Relaxed point defects in Y4AgHg3 (Im-3m)

Each is one defect in a periodic cell, named by the atoms that it adds and removes. Nearby atoms may have rearranged, and its site needn't be the most stable one. Unless it was free, the lattice is the bulk crystal's, which may come from another functional.

One Hg vacancy (Ag6Hg17Y24), relaxed in r2SCAN:
47
Lattice="-7.3699 0 7.3699 3.685 -11.0549 3.685 14.7398 -22.1098 14.7398" pbc="T T T"
Y 1.844 -5.522 1.846
Ag 3.681 -11.049 3.69
Hg 3.683 -7.37 3.741
Hg 0 -3.674 3.685
Y 1.857 -9.19 5.554
Y 5.511 -9.181 5.559
Ag 7.366 -14.746 7.375
Hg -0.002 -11.049 7.367
Hg 3.685 -11.01 7.37
Ag 0.009 -7.37 7.368
Hg -3.685 -3.681 7.37
Y 5.542 -16.605 9.239
Y 9.196 -16.613 9.244
Y 1.837 -12.884 9.218
Y 5.527 -12.897 9.212
Y -1.843 -9.21 9.215
Y 1.859 -9.181 9.181
Y -1.843 -5.53 9.215
Hg 11.057 -22.104 11.058
Ag 11.046 -18.425 11.057
Hg 7.37 -14.785 11.055
Hg 3.683 -14.746 11.052
Hg 0 -11.051 11.055
Y 12.899 -20.272 12.901
Y 9.198 -20.244 12.871
Y 5.544 -16.613 12.866
Y 9.198 -16.605 12.871
Y -1.837 -12.884 12.892
Y 1.842 -12.897 12.897
Hg 14.742 -25.8 14.743
Ag 7.374 -22.104 14.734
Hg 11.055 -22.121 14.74
Hg 3.685 -18.425 14.74
Hg 7.371 -18.425 14.684
Hg 3.685 -14.744 14.74
Y 9.207 -23.965 16.588
Y 12.897 -23.952 16.582
Y 5.528 -20.265 16.58
Y 9.211 -20.272 16.578
Y 5.528 -16.584 16.58
Hg 14.74 -29.48 18.425
Ag 11.059 -25.801 18.419
Hg 7.37 -22.113 18.425
Y 12.896 -27.632 20.263
Y 5.533 -23.965 20.262
Y 9.212 -23.952 20.267
Hg 11.055 -29.48 22.11
